Relaxed crystal structures

Ni13Ir3 (Amm2), relaxed in r2SCAN:
{"group": "Amm2", "cell": {"a": 7.145, "b": 7.141, "c": 7.142}, "sites": [["Ni", "2a", 0, 0, 0], ["Ni", "2a", 0, 0, 0.4886], ["Ni", "2b", 0.5, 0, 0.4917], ["Ni", "4c", 0.2473, 0, 0.2485], ["Ni", "4d", 0, 0.2452, 0.2451], ["Ni", "4e", 0.5, 0.246, 0.2456], ["Ni", "8f", 0.2463, 0.2487, 0.495], ["Ir", "2b", 0.5, 0, 0.9997], ["Ir", "4c", 0.2456, 0, 0.7422]]}

Ti2Ni5Pd (P3m1), relaxed in r2SCAN:
{"group": "P3m1", "cell": {"a": 5.163, "c": 25.022}, "sites": [["Ti", "1a", 0, 0, 0], ["Ni", "3d", 0.5017, 0.4983, -0.002], ["Ti", "1b", "1/3", "2/3", 0.0788], ["Ni", "3d", 0.827, 0.173, 0.0795], ["Ti", "1a", 0, 0, 0.1608], ["Ni", "3d", 0.4999, 0.5001, 0.1606], ["Ti", "1c", "2/3", "1/3", 0.2417], ["Ni", "3d", 0.1729, 0.8271, 0.2418], ["Ti", "1a", 0, 0, 0.3231], ["Ni", "3d", 0.5001, 0.4999, 0.323], ["Ti", "1b", "1/3", "2/3", 0.4042], ["Ni", "3d", 0.8272, 0.1728, 0.4042], ["Ti", "1a", 0, 0, 0.4856], ["Ni", "3d", 0.4999, 0.5001, 0.4854], ["Ti", "1c", "2/3", "1/3", 0.5665], ["Ni", "3d", 0.1729, 0.8271, 0.5667], ["Ti", "1a", 0, 0, 0.6479], ["Ni", "3d", 0.5002, 0.4998, 0.648], ["Ti", "1b", "1/3", "2/3", 0.7285], ["Ni", "3d", 0.8294, 0.1706, 0.7291], ["Ti", "1a", 0, 0, 0.8116], ["Pd", "3d", 0.5008, 0.4992, 0.817], ["Ti", "1c", "2/3", "1/3", 0.9139], ["Pd", "3d", 0.168, 0.832, 0.9107]]}

Nb2Ni5Pd (P21/m), relaxed in r2SCAN:
{"group": "P2_1/m", "cell": {"a": 4.601, "b": 5.168, "c": 25.549, "beta": 90.04}, "sites": [["Nb", "2e", 0.3474, 0.25, 0.0499], ["Pd", "2e", 0.336, 0.75, 0.045], ["Pd", "4f", 0.842, 0.0012, 0.0477], ["Nb", "2e", 0.6492, 0.75, 0.1361], ["Ni", "2e", 0.6702, 0.25, 0.1346], ["Ni", "4f", 0.1612, 0.0017, 0.1347], ["Nb", "2e", 0.3469, 0.25, 0.2157], ["Ni", "2e", 0.3111, 0.75, 0.216], ["Ni", "4f", 0.8401, 0.0027, 0.2159], ["Nb", "2e", 0.6491, 0.75, 0.2971], ["Ni", "2e", 0.6854, 0.25, 0.2971], ["Ni", "4f", 0.157, -0.0027, 0.2972], ["Nb", "2e", 0.3495, 0.25, 0.3783], ["Ni", "2e", 0.3138, 0.75, 0.3783], ["Ni", "4f", 0.8415, 0.0027, 0.3783], ["Nb", "2e", 0.6499, 0.75, 0.4594], ["Ni", "2e", 0.6856, 0.25, 0.4594], ["Ni", "4f", 0.1577, -0.0027, 0.4594]]}

Ta7Ni18Pd3 (P21/m), relaxed in r2SCAN:
{"group": "P2_1/m", "cell": {"a": 4.585, "b": 5.146, "c": 29.717, "beta": 90.02}, "sites": [["Ta", "2e", 0.3478, 0.25, 0.0432], ["Pd", "2e", 0.3381, 0.75, 0.0383], ["Pd", "4f", 0.843, 0.0009, 0.041], ["Ta", "2e", 0.6491, 0.75, 0.117], ["Ni", "2e", 0.6686, 0.25, 0.1157], ["Ni", "4f", 0.1611, 0.0019, 0.1158], ["Ta", "2e", 0.3479, 0.25, 0.1856], ["Ni", "2e", 0.3148, 0.75, 0.1858], ["Ni", "4f", 0.8411, 0.002, 0.1857], ["Ta", "2e", 0.6489, 0.75, 0.2555], ["Ni", "2e", 0.6825, 0.25, 0.2555], ["Ni", "4f", 0.1569, -0.0021, 0.2557], ["Ta", "2e", 0.3502, 0.25, 0.3254], ["Ni", "2e", 0.3168, 0.75, 0.3255], ["Ni", "4f", 0.8421, 0.002, 0.3254], ["Ta", "2e", 0.6495, 0.75, 0.3953], ["Ni", "2e", 0.6829, 0.25, 0.3952], ["Ni", "4f", 0.1574, -0.002, 0.3953], ["Ta", "2e", 0.3505, 0.25, 0.4651], ["Ni", "2e", 0.317, 0.75, 0.4651], ["Ni", "4f", 0.8425, 0.0021, 0.4651]]}

Ta14Ni35Pd6Cu (Pm), relaxed in r2SCAN:
{"group": "Pm", "cell": {"a": 4.571, "b": 5.19, "c": 29.714, "beta": 94.4}, "sites": [["Ta", "1a", 0.1819, 0, 0.0418], ["Pd", "1b", 0.1816, 0.5, 0.0421], ["Pd", "2c", 0.685, 0.2483, 0.0421], ["Ta", "1b", 0.5512, 0.5, 0.1186], ["Cu", "1a", 0.5386, 0, 0.1172], ["Ni", "2c", 0.0532, 0.2476, 0.1168], ["Ta", "1a", 0.9203, 0, 0.1882], ["Ni", "1b", 0.9145, 0.5, 0.1866], ["Ni", "2c", 0.4158, 0.2491, 0.1875], ["Ta", "1b", 0.2686, 0.5, 0.2577], ["Ni", "1a", 0.2699, 0, 0.2575], ["Ni", "2c", 0.7702, 0.251, 0.2573], ["Ta", "1a", 0.6254, 0, 0.3275], ["Ni", "1b", 0.6245, 0.5, 0.3273], ["Ni", "2c", 0.1249, 0.2491, 0.3273], ["Ta", "1b", 0.98, 0.5, 0.3973], ["Ni", "1a", 0.9801, 0, 0.3973], ["Ni", "2c", 0.4801, 0.2509, 0.3972], ["Ta", "1a", 0.3358, 0, 0.4672], ["Ni", "1b", 0.3357, 0.5, 0.4672], ["Ni", "2c", 0.8357, 0.2492, 0.4672], ["Ta", "1b", 0.6916, 0.5, 0.5371], ["Ni", "1a", 0.6915, 0, 0.5371], ["Ni", "2c", 0.1916, 0.2508, 0.5371], ["Ta", "1a", 0.0473, 0, 0.6069], ["Ni", "1b", 0.0477, 0.5, 0.607], ["Ni", "2c", 0.5475, 0.2492, 0.607], ["Ta", "1b", 0.4032, 0.5, 0.677], ["Ni", "1a", 0.4026, 0, 0.6769], ["Ni", "2c", 0.9033, 0.251, 0.6769], ["Ta", "1a", 0.7577, 0, 0.7464], ["Ni", "1b", 0.7598, 0.5, 0.7468], ["Ni", "2c", 0.2578, 0.2493, 0.7469], ["Ta", "1b", 0.1136, 0.5, 0.8171], ["Ni", "1a", 0.1119, 0, 0.817], ["Ni", "2c", 0.6128, 0.2507, 0.8165], ["Ta", "1a", 0.4677, 0, 0.8853], ["Ni", "1b", 0.4804, 0.5, 0.8867], ["Ni", "2c", 0.9655, 0.2521, 0.8869], ["Ta", "1b", 0.8242, 0.5, 0.9593], ["Pd", "1a", 0.8287, 0, 0.9623], ["Pd", "2c", 0.3244, 0.252, 0.9617]]}

Ta7Ni18Pd3 (Pmmn), relaxed in r2SCAN:
{"group": "Pmmn", "origin": 2, "cell": {"a": 3.662, "b": 7.54, "c": 25.343}, "sites": [["Ta", "2a", 0.25, 0.25, 0.0442], ["Pd", "2b", 0.25, 0.75, 0.0404], ["Pd", "4e", 0.75, 0.0052, 0.0418], ["Ta", "2a", 0.75, 0.75, 0.1188], ["Ni", "2b", 0.75, 0.25, 0.1168], ["Ni", "4e", 0.25, 0.0025, 0.1179], ["Ta", "2a", 0.25, 0.25, 0.187], ["Ni", "2b", 0.25, 0.75, 0.1865], ["Ni", "4e", 0.75, 0.0001, 0.1871], ["Ta", "2a", 0.75, 0.75, 0.2569], ["Ni", "2b", 0.75, 0.25, 0.2565], ["Ni", "4e", 0.25, -0.0003, 0.2566], ["Ta", "2a", 0.25, 0.25, 0.3262], ["Ni", "2b", 0.25, 0.75, 0.3261], ["Ni", "4e", 0.75, 0.0002, 0.3261], ["Ta", "2a", 0.75, 0.75, 0.3958], ["Ni", "2b", 0.75, 0.25, 0.3957], ["Ni", "4e", 0.25, -0.0003, 0.3957], ["Ta", "2a", 0.25, 0.25, 0.4652], ["Ni", "2b", 0.25, 0.75, 0.4652], ["Ni", "4e", 0.75, 0.0002, 0.4652]]}

Ta7Ni18Pd3 (C2/m), relaxed in r2SCAN:
{"group": "C2/m", "cell": {"a": 11.543, "b": 7.52, "c": 8.149, "beta": 98.2}, "sites": [["Ta", "2a", 0, 0, 0], ["Ta", "4i", 0.149, 0, 0.4255], ["Ta", "4i", 0.2808, 0, 0.8548], ["Ta", "4i", 0.4226, 0, 0.2844], ["Pd", "2b", 0, 0.5, 0], ["Ni", "4i", 0.6453, 0, 0.4228], ["Ni", "4i", 0.7858, 0, 0.8589], ["Ni", "4i", 0.9278, 0, 0.2802], ["Pd", "4h", 0, 0.2486, 0.5], ["Ni", "8j", 0.1449, 0.2475, 0.9272], ["Ni", "8j", 0.283, 0.2503, 0.3552], ["Ni", "8j", 0.4267, 0.2535, 0.7884]]}
